Relaxed point defects in TaSbO5 (C2)

Each is one defect in a periodic cell, named by the atoms that it adds and removes. Nearby atoms may have rearranged, and its site needn't be the most stable one. Unless it was free, the lattice is the bulk crystal's, which may come from another functional.

One O vacancy (O59Sb12Ta12), relaxed in HSE06:
83
Lattice="5.068 -7.2343 5.3745 10.1361 0 10.749 2.4484 -7.2343 16.0543" pbc="T T T"
Sb 1.111 -1.172 2.88
O 2.944 -2.065 3.37
Ta 3.375 -1.182 5.278
O 5.144 -6.618 5.52
O 5.096 -1.976 5.477
O 2.265 -2.769 6.05
O 3.345 -5.073 6.87
Sb 2.578 -3.582 7.868
Sb 6.019 -3.648 8.093
O 4.259 -2.742 8.128
O 8.147 -4.572 8.863
O 5.422 -5.123 9.315
O 2.64 -4.497 9.54
O 6.499 -2.781 9.966
O 6.53 -7.596 10.052
Ta 8.393 -3.515 10.547
O 3.758 -6.773 10.773
O 10.128 -4.307 10.792
Ta 5.477 -5.963 10.904
O 7.357 -5.182 11.485
O 11.208 -6.824 11.903
O 4.819 -4.54 11.987
O 8.382 -7.522 12.249
O 8.374 -2.711 12.234
O 5.866 -6.923 12.787
Sb 7.721 -5.991 13.261
Sb 4.852 -8.468 13.504
O 9.483 -5.227 13.476
Sb 11.259 -5.976 13.611
O 6.649 -9.293 14.093
O 13.117 -6.817 14.123
O 6.684 -4.497 14.13
O 10.602 -7.522 14.596
O 10.556 -2.724 14.585
O 7.72 -6.956 14.919
O 5.191 -7.641 15.349
O 11.595 -5.17 15.424
Ta 7.196 -8.444 15.957
Ta 13.533 -5.934 15.998
O 8.878 -9.2 16.145
O 8.788 -4.381 16.087
Ta 10.603 -8.387 16.211
Ta 10.503 -3.596 16.193
O 6.097 -9.995 16.769
O 12.486 -7.582 16.795
O 9.958 -6.941 17.263
O 7.027 -7.503 17.53
O 7.095 -12.332 17.604
O 10.963 -9.299 18.121
O 10.929 -4.477 18.099
Sb 6.411 -10.806 18.582
Sb 12.801 -8.421 18.609
O 8.169 -10.024 18.797
O 14.554 -7.64 18.817
Sb 9.932 -10.795 18.988
Sb 9.966 -6.032 18.953
O 11.813 -6.877 19.438
O 9.297 -7.54 19.954
O 9.249 -12.283 20.103
O 6.449 -11.711 20.276
O 12.815 -9.328 20.302
O 10.278 -9.984 20.783
Ta 12.176 -10.739 21.343
Ta 12.213 -5.952 21.347
Ta 9.415 -13.415 21.517
Ta 9.224 -8.326 21.632
O 11.179 -7.527 22.123
O 11.001 -12.353 22.232
O 14.942 -9.361 22.592
O 12.184 -9.914 22.977
O 9.722 -9.112 23.42
O 9.601 -14.044 23.493
Sb 11.479 -8.365 23.944
Sb 11.509 -13.243 24.02
O 13.275 -12.492 24.115
O 13.255 -7.613 24.19
O 14.3 -9.938 25.313
O 11.563 -14.261 25.634
O 11.5 -9.273 25.641
O 15.336 -12.396 26.122
Ta 14.276 -10.793 26.945
O 13.724 -9.283 27.982
O 14.709 -11.676 28.837
